Relaxed structures from a DFT study of an O vacancy near the interface of amorphous Al2O3 on amorphous InGaZnO4

They can include metastable forms and reference structures, such as a clean host or a free molecule. Learned potentials proposed many of the starting structures, and made any amorphous part.

A periodic cell (Al52Ga20In20O157Zn20, charge +2), relaxed in r2SCAN:
269
Lattice="11 0 0 0 11 0 0 0 25.6374" pbc="T T T"
O 7.54 9.473 0.233
Ga 8.294 3.736 0.322
O 0.246 9.907 0.254
In 2.558 3.932 0.513
Zn 6.931 0.25 0.697
Zn 3.521 0.559 0.669
O 5.665 7.21 0.699
Ga 5.68 5.306 1.047
O 8.934 5.32 1.117
In 3.527 7.477 1.113
In 9.373 9.072 1.05
O 5.831 3.231 1.173
In 10.908 6.13 1.156
O 1.357 7.709 1.175
O 3.827 5.355 1.374
O 9.074 2.66 1.649
O 3.052 2.184 1.709
Zn 10.986 2.893 1.671
O 3.237 9.934 1.722
O 0.379 0.954 1.767
Zn 1.379 9.62 1.874
O 0.885 4.505 2.229
O 5.795 0.305 2.39
O 8.723 10.604 2.454
Ga 5.743 2.135 2.567
O 9.61 7.54 2.557
O 6.344 5.582 2.846
Zn 8.41 5.798 2.964
Ga 10.289 0.309 3.08
O 4.17 7.737 3.116
Ga 2.812 2.054 3.506
Zn 8.841 2.895 3.535
O 0.324 9.732 3.557
In 4.162 9.938 3.567
O 7.106 2.14 3.858
O 4.563 2.73 3.903
Zn 4.872 4.747 3.901
O 0.995 6.721 3.879
Ga 1.27 4.874 4.037
Ga 10.652 7.977 4.026
In 7.295 10.925 4.119
In 5.978 7.376 4.162
O 9.276 4.568 4.322
O 1.538 3.008 4.367
Zn 2.827 7.141 4.39
O 2.937 0.521 4.548
O 10.036 1.439 4.518
O 5.914 9.427 4.509
O 3.13 5.188 4.649
O 7.806 6.908 4.985
Zn 1.465 10.265 5.081
O 2.852 8.932 5.155
Ga 5.818 2.497 5.411
O 8.66 10.004 5.43
O 6.121 4.35 5.458
Zn 0.146 2.834 5.715
O 10.473 8.023 5.842
O 6.521 0.896 5.972
O 0.787 4.82 6.048
In 8.07 4.976 5.958
O 4.936 7.045 6.011
In 9.658 0.456 6.475
In 2.775 4.116 6.517
In 8.488 8.21 6.562
O 4.338 2.551 6.674
Zn 0.058 6.427 6.733
Zn 3.023 1.02 6.772
O 0.618 10.647 6.758
In 3.803 8.502 6.935
O 9.762 2.536 7.096
O 1.649 2.402 7.216
Zn 5.536 5.896 7.364
O 9.083 6.16 7.419
O 1.664 7.634 7.586
O 4.005 10.543 7.625
In 6.212 10.816 7.72
O 6.92 8.801 7.821
O 6.991 4.061 7.893
Ga 0.741 9.232 7.925
O 4.043 4.836 8.011
O 8.368 0.292 8.163
Ga 5.152 3.274 8.269
In 8.117 2.394 8.592
O 6.033 1.706 8.744
O 10.079 8.974 8.707
In 0.211 3.017 8.756
O 4.204 8.103 8.967
Zn 8.244 5.411 9.101
O 6.12 6.105 9.262
Zn 2.246 7.096 9.347
O 1.907 9.804 9.351
O 10.809 1.15 9.62
O 9.356 3.791 9.629
Ga 3.771 9.755 9.682
In 6.421 8.155 9.752
O 1.677 3.948 9.883
O 5.591 10.27 9.941
In 9.297 10.812 10.015
Zn 1.402 0.379 10.183
O 4.624 3.437 10.176
Ga 10.026 7.827 10.208
Ga 4.808 5.292 10.331
O 0.499 6.784 10.333
O 8.336 7.057 10.301
Zn 6.066 1.223 10.614
O 8.039 1.409 10.634
O 3.294 6.352 10.732
Ga 2.94 3.07 10.982
O 9.838 9.322 11.351
O 2.244 1.433 11.466
In 1.17 5.247 11.621
O 3.472 9.361 11.641
In 9.215 2.759 11.747
O 5.512 5.862 12.005
Ga 4.321 7.411 11.971
O 5.955 8.423 12.007
Zn 7.659 6.266 12.07
O 5.187 1.192 12.273
O 0.014 3.579 12.268
O 2.906 4.195 12.407
O 8.186 4.491 12.386
Zn 5.123 10.276 12.421
O 10.202 1.005 12.737
Ga 1.026 1.337 12.936
Ga 9.866 8.969 13.173
Ga 2.347 9.11 13.237
O 8.383 7.749 13.257
Zn 4.377 4.786 13.433
O 3.295 7.408 13.438
O 0.613 8.284 13.402
O 0.564 5.61 13.616
Ga 5.985 1.985 13.695
O 7.844 2.134 13.717
Ga 6.784 8.419 13.843
O 1.685 10.796 13.751
O 5.928 3.792 13.983
Al 7.792 4.028 14.046
Al 0.105 3.974 14.094
O 6.327 10.181 14.068
O 1.077 2.498 14.305
Al 0.675 6.988 14.64
O 9.553 9.926 14.678
In 9.377 1.044 14.787
O 9.465 3.764 14.833
O 7.506 5.582 14.994
O 3.195 9.261 15.024
O 5.763 7.602 15.217
O 4.173 5.7 15.265
Al 3.696 7.529 15.298
O 5.364 1.431 15.376
Al 2.021 10.475 15.534
O 10.268 7.25 15.648
O 2.037 6.779 15.683
Al 6.237 10.92 15.686
O 3.131 3.412 15.802
Al 5.867 5.697 15.805
O 0.717 4.268 16.009
Al 8.692 6.491 16.02
Al 1.467 2.52 16.065
Al 2.499 5.057 16.059
O 7.87 0.318 16.223
Al 9.896 8.984 16.206
O 2.312 0.998 16.274
O 8.205 8.232 16.322
O 0.593 9.675 16.297
O 10.586 1.874 16.448
Al 4.644 2.757 16.399
Al 9.83 3.556 16.664
O 5.786 4.104 16.735
O 5.579 9.733 16.789
Al 6.556 8.205 16.944
O 8.101 2.812 17.24
O 8.955 5.141 17.167
O 3.98 7.668 17.271
O 6.669 6.38 17.357
Al 7.304 4.333 17.615
O 2.818 10.19 17.71
Al 7.922 1.156 17.777
O 2.547 5.221 17.829
O 4.34 1.953 17.921
Al 4.25 9.303 17.86
O 1.583 2.584 18.031
Al 1.088 9.611 18.008
Al 2.692 1.059 18.128
Al 2.759 6.882 18.33
O 10.176 9.104 18.366
O 10.359 3.514 18.477
O 1.397 7.972 18.528
O 6.508 0.533 18.643
Al 10.924 1.785 18.623
Al 1.193 4.305 18.636
O 9.357 0.811 18.736
O 6.771 8.493 18.716
O 0.903 0.197 18.8
O 0.153 5.752 18.855
Al 9.491 5.056 19.191
Al 7.23 6.777 19.152
Al 10.73 7.443 19.218
O 7.493 4.76 19.324
O 8.977 6.85 19.293
Al 5.15 1.528 19.47
O 4.586 9.344 19.647
Al 9.503 10.276 19.595
Al 6.409 9.969 19.795
O 3.371 0.913 19.88
O 3.466 6.746 19.947
O 1.887 4.244 20.345
O 0.472 1.907 20.423
O 5.966 6.396 20.357
O 6.008 2.818 20.46
O 8.03 10.16 20.495
Al 0.998 0.187 20.69
Al 6.168 4.633 20.797
Al 4.859 7.769 20.76
O 5.597 0.364 20.882
O 9.787 4.726 20.923
O 2.113 9.766 20.851
Al 3.79 10.504 20.94
O 0.136 7.495 20.954
O 10.485 10.311 21.023
Al 2.955 5.48 21.066
Al 1.29 2.998 21.475
O 6.217 8.788 21.475
O 4.385 4.587 21.658
Al 6.608 1.677 21.829
Al 0.054 5.809 21.791
Al 1.683 8.177 21.762
O 3.619 8.206 22.033
Al 7.608 9.631 22.133
O 1.815 6.275 22.159
O 8.277 2.353 22.261
O 7.207 4.863 22.306
Al 8.902 4.205 22.387
O 0.991 0.463 22.511
O 2.681 2.46 22.511
O 0.4 3.951 22.64
Al 10.618 10.231 22.838
O 3.876 10.944 22.759
Al 4.133 3.373 22.929
O 7 0.113 23.021
O 9.073 9.085 22.989
O 5.608 2.406 23.14
O 9.786 5.956 23.073
Al 2.458 0.846 23.298
O 0.774 8.851 23.275
Al 6.588 5.757 23.712
O 5.03 6.44 23.678
Al 4.131 7.903 23.667
Al 5.353 10.833 23.749
Al 9.271 7.467 23.763
Al 8.703 1.72 23.878
O 10.007 0.537 24.186
O 9.314 3.546 24.236
O 7.578 7.166 24.217
Al 0.103 3.921 24.342
O 5.339 9.13 24.265
O 4.044 3.468 24.706
O 2.819 8.057 24.817
O 2.126 0.525 24.963
Al 5.709 2.644 25.024
Al 1.027 8.398 25.02
O 6.687 4.607 25.105
O 7.503 1.955 25.2
O 0.991 5.142 25.233
O 10.257 7.655 25.237
Al 6.527 8.213 25.207
O 5.19 0.81 25.251
O 0.591 2.579 25.386
Al 0.422 0.739 25.509

A periodic cell (Al52Ga20In20O157Zn20, charge +2), relaxed in r2SCAN:
269
Lattice="11 0 0 0 11 0 0 0 25.6374" pbc="T T T"
O 7.564 9.476 0.24
Ga 8.297 3.735 0.299
O 0.274 9.893 0.257
In 2.587 3.91 0.534
Zn 6.891 0.226 0.69
Zn 3.522 0.526 0.698
O 5.682 7.209 0.683
Ga 5.703 5.311 1.042
In 10.949 6.116 1.135
In 3.573 7.503 1.135
In 9.401 9.092 1.053
O 5.828 3.201 1.165
O 8.992 5.279 1.153
O 1.393 7.693 1.173
O 3.853 5.355 1.389
O 9.065 2.622 1.593
Zn 10.974 2.855 1.638
O 3.007 2.142 1.741
O 3.297 9.872 1.736
O 0.367 0.929 1.77
Zn 1.426 9.621 1.865
O 0.938 4.427 2.211
O 5.805 0.261 2.393
O 9.68 7.526 2.51
Ga 5.754 2.086 2.554
O 8.779 10.528 2.565
O 6.415 5.58 2.822
Zn 8.421 5.903 2.934
Ga 10.344 0.282 3.142
O 4.282 7.728 3.154
Zn 8.777 2.874 3.443
Ga 2.841 2.009 3.556
O 0.406 9.709 3.553
In 4.269 9.912 3.59
Zn 4.952 4.726 3.827
O 1.056 6.687 3.828
O 7.103 2.104 3.855
O 4.583 2.729 3.854
Ga 1.405 4.868 3.95
Ga 10.706 7.949 3.979
In 6.041 7.35 4.315
In 7.408 10.929 4.252
O 9.457 4.423 4.366
Zn 2.869 7.181 4.376
O 2.957 0.431 4.529
O 10.024 1.447 4.526
O 1.651 3.021 4.542
O 3.212 5.236 4.551
O 6.024 9.418 4.561
O 7.997 6.927 4.868
Zn 1.519 10.07 5.133
O 3.012 8.864 5.276
Ga 5.821 2.507 5.433
Zn 10.784 3.175 5.384
O 6.158 4.349 5.423
O 8.78 10.109 5.647
O 10.659 8.09 5.776
In 8.218 5.081 5.901
O 6.581 0.945 6.029
O 0.885 4.829 6.115
O 5.124 6.88 6.182
In 2.838 4.109 6.33
O 4.19 2.47 6.438
In 9.853 0.531 6.684
Zn 3.152 0.761 6.702
Zn 0.232 6.517 6.733
In 8.742 8.31 6.739
O 0.835 10.696 6.818
O 10.017 2.613 7.094
In 3.967 8.314 7.092
Zn 5.669 5.353 7.306
O 9.296 6.299 7.383
O 4.199 10.377 7.604
O 7.426 4.285 7.651
O 1.813 7.631 7.659
In 6.304 10.867 7.797
O 7.054 8.885 7.933
O 3.978 4.619 8.013
Ga 0.919 9.266 8.045
O 8.423 0.455 8.329
O 2.536 1.956 8.277
Ga 4.22 2.785 8.458
O 5.877 1.884 8.614
In 7.981 2.515 8.551
O 10.18 8.9 8.551
In 0.11 3.268 8.798
Zn 8.335 5.496 9.013
O 6.088 5.911 9.243
Zn 1.897 6.506 9.233
O 4.394 8.164 9.187
O 1.953 9.997 9.396
O 10.841 1.327 9.535
O 1.433 4.579 9.51
Zn 1.697 0.891 9.669
O 9.247 3.852 9.671
In 6.443 7.974 9.699
Ga 3.742 9.793 9.756
Ga 10.005 7.922 10.147
O 5.351 10.639 10.209
O 4.474 3.317 10.341
Ga 4.723 5.196 10.281
O 8.336 7.061 10.251
In 9.363 0.195 10.394
O 0.432 6.91 10.539
Zn 5.914 1.511 10.581
O 7.843 1.665 10.675
O 3.21 6.263 10.684
O 9.706 9.38 11.297
O 2.155 1.442 11.469
In 1.258 5.183 11.607
In 9.133 2.987 11.697
O 3.423 9.328 11.698
Ga 3.473 2.633 11.804
Ga 4.22 7.45 11.833
O 5.449 5.88 11.936
O 5.926 8.411 11.909
Zn 7.566 6.347 12.024
O 0.035 3.533 12.218
Zn 5.112 10.361 12.246
O 4.933 1.5 12.366
O 10.034 1.005 12.479
O 8.172 4.631 12.455
O 2.921 4.132 12.615
Ga 0.864 1.275 12.803
Ga 9.808 8.953 13.104
O 8.296 7.806 13.233
Ga 2.273 9.076 13.203
Zn 4.386 5.037 13.449
O 3.304 7.347 13.407
O 0.541 8.257 13.386
O 0.559 5.559 13.582
O 7.776 2.195 13.717
Ga 6.662 8.469 13.744
O 1.533 10.761 13.697
Ga 5.936 2.119 13.786
O 5.906 3.924 14.036
O 6.2 10.259 13.961
Al 0.086 3.936 14.067
Al 7.774 4.108 14.081
O 0.896 2.355 14.278
Al 0.617 6.946 14.596
O 9.535 9.984 14.586
In 9.309 1.092 14.757
O 9.437 3.744 14.816
O 7.499 5.621 15.04
O 3.082 9.246 14.987
O 5.739 7.642 15.183
O 4.146 5.724 15.331
Al 3.638 7.534 15.279
O 5.312 1.479 15.406
Al 1.906 10.476 15.462
O 1.98 6.758 15.645
O 10.213 7.25 15.602
Al 6.16 10.938 15.629
O 3.074 3.392 15.772
Al 5.851 5.708 15.82
Al 1.409 2.478 16.033
O 0.681 4.228 15.956
Al 2.451 5.044 16.037
Al 8.648 6.527 16.082
Al 9.86 9.003 16.085
O 7.801 0.324 16.169
O 2.264 0.963 16.252
O 8.2 8.292 16.337
O 0.517 9.689 16.303
Al 4.582 2.791 16.44
O 10.527 1.856 16.45
Al 9.806 3.55 16.657
O 5.746 4.125 16.78
O 5.526 9.755 16.751
Al 6.535 8.25 16.916
O 8.07 2.797 17.216
O 8.937 5.132 17.175
O 6.676 6.425 17.339
O 3.941 7.679 17.251
Al 7.289 4.311 17.624
Al 7.883 1.135 17.749
O 2.775 10.185 17.741
O 2.505 5.21 17.807
O 4.283 1.959 17.938
Al 4.213 9.309 17.853
O 1.541 2.57 18.008
Al 1.037 9.6 18.017
Al 2.641 1.037 18.126
Al 2.738 6.872 18.314
O 10.331 3.509 18.471
O 1.379 7.953 18.511
O 10.189 9.102 18.457
O 6.47 0.534 18.631
Al 10.886 1.777 18.622
Al 1.171 4.29 18.643
O 9.316 0.801 18.723
O 6.741 8.519 18.697
O 0.87 0.201 18.804
O 0.135 5.742 18.874
Al 7.21 6.802 19.137
Al 9.469 5.054 19.193
Al 10.715 7.447 19.229
O 7.474 4.754 19.321
O 8.955 6.848 19.282
Al 5.113 1.528 19.475
O 4.563 9.342 19.644
Al 9.488 10.283 19.615
Al 6.385 9.978 19.793
O 3.332 0.908 19.894
O 3.457 6.733 19.929
O 1.892 4.225 20.337
O 5.957 6.399 20.344
O 0.451 1.911 20.423
O 5.991 2.816 20.457
O 8.006 10.167 20.496
Al 0.984 0.191 20.695
Al 4.843 7.767 20.748
Al 6.161 4.635 20.791
O 5.574 0.364 20.879
O 9.77 4.721 20.924
O 2.086 9.754 20.853
Al 3.762 10.493 20.937
O 0.117 7.489 20.967
O 10.459 10.344 21.049
Al 2.949 5.472 21.055
Al 1.292 2.986 21.474
O 6.203 8.784 21.469
O 4.38 4.587 21.655
Al 6.597 1.671 21.821
Al 0.044 5.799 21.788
Al 1.67 8.167 21.763
O 3.61 8.193 22.029
O 1.807 6.263 22.148
Al 7.6 9.62 22.13
O 8.269 2.343 22.258
O 7.202 4.856 22.305
Al 8.894 4.189 22.387
O 0.994 0.468 22.52
O 2.681 2.46 22.52
O 0.398 3.943 22.632
Al 10.615 10.231 22.848
O 3.865 10.928 22.757
Al 4.133 3.377 22.93
O 6.994 0.106 23.014
O 9.068 9.077 22.989
O 5.6 2.396 23.138
O 9.788 5.943 23.081
Al 2.462 0.844 23.307
O 0.775 8.848 23.279
Al 6.599 5.758 23.712
O 5.036 6.426 23.67
Al 4.142 7.891 23.661
Al 5.347 10.82 23.736
Al 9.286 7.463 23.762
Al 8.692 1.697 23.873
O 10.001 0.517 24.195
O 9.316 3.532 24.231
O 7.592 7.163 24.219
Al 0.112 3.901 24.335
O 5.357 9.12 24.255
O 4.052 3.461 24.711
O 2.84 8.055 24.819
O 2.139 0.511 24.974
Al 5.703 2.612 25.023
Al 1.05 8.388 25.018
O 6.714 4.621 25.119
O 5.175 0.787 25.246
O 7.487 1.937 25.182
O 1.014 5.11 25.232
O 10.276 7.649 25.237
Al 6.549 8.218 25.205
O 0.59 2.553 25.372
Al 0.429 0.721 25.509

A periodic cell (Al52Ga20In20O157Zn20), relaxed in r2SCAN:
269
Lattice="11 0 0 0 11 0 0 0 25.6374" pbc="T T T"
O 7.563 9.487 0.199
O 0.271 9.915 0.221
Ga 8.289 3.75 0.313
In 2.554 3.933 0.517
Zn 6.979 0.261 0.734
Zn 3.546 0.553 0.689
O 5.678 7.2 0.662
In 9.395 9.091 1.035
Ga 5.677 5.303 1.058
O 8.947 5.332 1.081
In 3.548 7.504 1.111
O 1.371 7.719 1.137
O 5.831 3.226 1.168
In 10.926 6.141 1.161
O 3.824 5.375 1.323
O 9.058 2.667 1.625
O 0.368 0.958 1.739
O 3.05 2.182 1.699
Zn 10.966 2.889 1.656
O 3.275 9.893 1.691
Zn 1.406 9.63 1.851
O 0.904 4.48 2.188
O 5.804 0.311 2.377
O 8.723 10.628 2.416
O 9.615 7.549 2.513
Ga 5.76 2.14 2.58
O 6.359 5.563 2.839
Zn 8.413 5.818 2.941
Ga 10.294 0.31 3.075
O 4.213 7.722 3.111
Ga 2.817 2.035 3.501
Zn 8.841 2.89 3.53
O 0.333 9.733 3.502
In 4.183 9.916 3.573
O 1.007 6.733 3.755
O 7.117 2.137 3.864
O 4.564 2.722 3.901
Zn 4.914 4.743 3.947
Ga 1.259 4.886 3.995
Ga 10.656 7.973 3.987
In 7.305 10.926 4.136
O 9.345 4.578 4.245
In 6.004 7.347 4.235
O 1.573 3.02 4.374
Zn 2.827 7.142 4.354
O 2.903 0.469 4.483
O 10.052 1.463 4.488
O 5.949 9.402 4.489
O 3.138 5.206 4.587
O 7.896 6.913 4.958
Zn 1.466 10.157 5.066
O 2.913 8.891 5.176
Ga 5.786 2.487 5.443
O 8.712 10.038 5.418
O 6.142 4.32 5.49
Zn 0.127 2.884 5.69
O 10.585 8.114 5.792
O 6.432 0.857 5.939
O 0.778 4.878 5.95
In 8.233 5.002 5.942
O 5.02 6.936 6.083
In 2.734 4.118 6.421
In 9.703 0.487 6.485
O 4.212 2.467 6.629
In 8.568 8.245 6.576
Zn 0.175 6.514 6.748
Zn 2.857 0.935 6.76
O 0.715 10.707 6.759
In 3.891 8.417 6.967
O 9.776 2.564 7.075
O 1.608 2.447 7.223
Zn 5.686 5.594 7.313
O 9.283 6.296 7.394
O 1.711 7.655 7.597
O 3.96 10.525 7.649
In 6.187 10.853 7.737
O 7.352 4.331 7.769
O 6.92 8.841 7.79
Ga 0.767 9.259 7.915
O 4.003 4.761 7.98
O 8.319 0.386 8.12
Ga 4.711 3.085 8.356
In 8.101 2.511 8.537
O 6.027 1.867 8.679
O 10.071 9.006 8.651
In 0.226 2.987 8.781
Zn 8.45 5.469 9.035
O 4.212 8.149 9.054
O 6.049 6.057 9.277
Zn 2.237 7.205 9.412
O 1.868 9.76 9.406
Ga 3.755 9.851 9.637
O 10.75 1.133 9.662
O 9.422 3.796 9.656
In 6.412 8.111 9.688
O 1.669 3.906 9.956
O 5.535 10.412 9.972
In 9.17 10.822 9.981
O 4.505 3.386 10.248
Ga 10.024 7.868 10.168
Zn 1.295 0.304 10.268
Ga 4.769 5.275 10.338
O 8.359 7.034 10.275
O 0.495 6.821 10.353
Zn 6.03 1.338 10.599
O 7.986 1.495 10.609
O 3.245 6.327 10.765
Ga 2.853 3.02 11.113
O 9.861 9.352 11.332
O 2.18 1.367 11.54
In 1.171 5.271 11.622
In 9.227 2.789 11.7
O 3.449 9.357 11.677
Ga 4.291 7.441 11.948
O 5.48 5.862 12.018
Zn 7.638 6.249 12.013
O 5.936 8.432 12.004
O 5.16 1.236 12.289
O 0.01 3.59 12.286
Zn 5.15 10.307 12.321
O 8.176 4.487 12.407
O 2.859 4.178 12.506
O 10.156 1.033 12.78
Ga 0.979 1.302 12.993
Ga 9.851 8.949 13.138
O 8.364 7.737 13.246
Ga 2.353 9.113 13.254
Zn 4.377 4.82 13.422
O 0.611 8.282 13.418
O 3.305 7.398 13.459
O 0.566 5.603 13.64
Ga 5.953 2.006 13.716
O 7.805 2.141 13.778
Ga 6.749 8.418 13.797
O 1.64 10.772 13.812
O 5.909 3.816 14.031
Al 0.098 3.967 14.088
Al 7.79 4.019 14.06
O 6.321 10.184 14.06
O 1.056 2.49 14.339
Al 0.68 6.986 14.644
O 9.544 9.915 14.652
In 9.346 1.042 14.793
O 9.469 3.76 14.853
O 7.512 5.562 15.027
O 3.177 9.246 15.063
O 5.77 7.591 15.224
O 4.163 5.693 15.299
Al 3.694 7.517 15.301
O 5.352 1.426 15.403
O 10.266 7.237 15.648
Al 2.001 10.454 15.571
O 2.03 6.773 15.706
Al 6.231 10.91 15.672
O 3.119 3.399 15.832
Al 5.864 5.673 15.804
Al 8.694 6.481 16.032
Al 1.458 2.512 16.088
O 0.71 4.259 16.057
Al 2.497 5.049 16.071
O 7.864 0.299 16.236
Al 9.884 8.972 16.152
O 2.295 0.984 16.302
O 0.559 9.667 16.333
Al 4.635 2.748 16.421
O 8.216 8.222 16.353
O 10.578 1.863 16.485
Al 9.839 3.555 16.672
O 5.774 4.094 16.768
O 5.575 9.73 16.79
Al 6.549 8.195 16.934
O 8.098 2.805 17.248
O 8.959 5.136 17.189
O 3.986 7.661 17.284
O 6.668 6.369 17.366
Al 7.304 4.328 17.621
O 2.798 10.172 17.728
Al 7.917 1.148 17.782
O 2.549 5.215 17.845
O 4.325 1.939 17.941
Al 4.243 9.3 17.855
Al 1.061 9.595 18.043
Al 2.676 1.046 18.147
O 1.579 2.577 18.054
Al 2.762 6.877 18.332
O 10.192 9.096 18.447
O 10.353 3.51 18.493
O 1.398 7.955 18.544
Al 10.914 1.78 18.621
Al 1.184 4.303 18.633
O 6.504 0.526 18.65
O 6.767 8.488 18.713
O 0.896 0.198 18.815
O 9.347 0.808 18.753
O 0.145 5.748 18.866
Al 7.225 6.774 19.148
Al 9.485 5.048 19.201
Al 10.722 7.438 19.239
O 7.491 4.744 19.332
O 8.969 6.839 19.314
Al 5.141 1.512 19.481
O 4.583 9.338 19.644
Al 9.503 10.28 19.623
Al 6.406 9.959 19.794
O 3.359 0.895 19.9
O 3.472 6.741 19.95
O 1.887 4.245 20.343
O 0.467 1.909 20.434
O 5.965 6.385 20.351
O 6.006 2.804 20.46
O 8.023 10.158 20.503
Al 0.998 0.194 20.704
Al 6.168 4.622 20.791
Al 4.863 7.761 20.756
O 2.096 9.757 20.845
O 5.592 0.35 20.885
O 9.789 4.712 20.932
O 0.131 7.483 20.971
Al 3.782 10.477 20.953
Al 2.96 5.474 21.062
O 10.477 10.336 21.051
Al 1.3 2.999 21.474
O 6.224 8.774 21.467
O 4.386 4.571 21.642
Al 6.606 1.662 21.83
Al 0.064 5.793 21.801
Al 1.681 8.175 21.764
O 3.626 8.235 22.019
Al 7.606 9.622 22.138
O 1.831 6.28 22.157
O 8.274 2.344 22.251
O 7.202 4.858 22.3
Al 8.89 4.2 22.387
O 1.01 0.462 22.522
O 2.693 2.457 22.499
O 0.434 3.971 22.638
O 3.881 10.938 22.765
Al 4.14 3.371 22.928
Al 10.622 10.237 22.855
O 6.997 0.106 23.014
O 9.075 9.08 22.987
O 5.611 2.401 23.135
O 9.788 5.95 23.072
Al 2.475 0.853 23.307
O 0.78 8.853 23.266
O 5.026 6.434 23.612
Al 6.583 5.756 23.707
Al 4.144 7.904 23.652
Al 9.276 7.463 23.761
Al 5.36 10.83 23.76
Al 8.708 1.726 23.873
O 10.009 0.539 24.174
O 9.317 3.548 24.207
O 7.578 7.165 24.197
O 5.357 9.122 24.249
Al 0.103 3.937 24.336
O 4.044 3.461 24.698
O 2.834 8.061 24.792
O 2.148 0.545 24.97
Al 5.709 2.637 25.027
Al 1.042 8.395 25.01
O 6.683 4.605 25.092
O 5.199 0.808 25.248
O 7.506 1.956 25.184
O 0.992 5.156 25.217
O 10.267 7.663 25.22
Al 6.548 8.221 25.204
O 0.586 2.584 25.36
Al 0.438 0.747 25.504
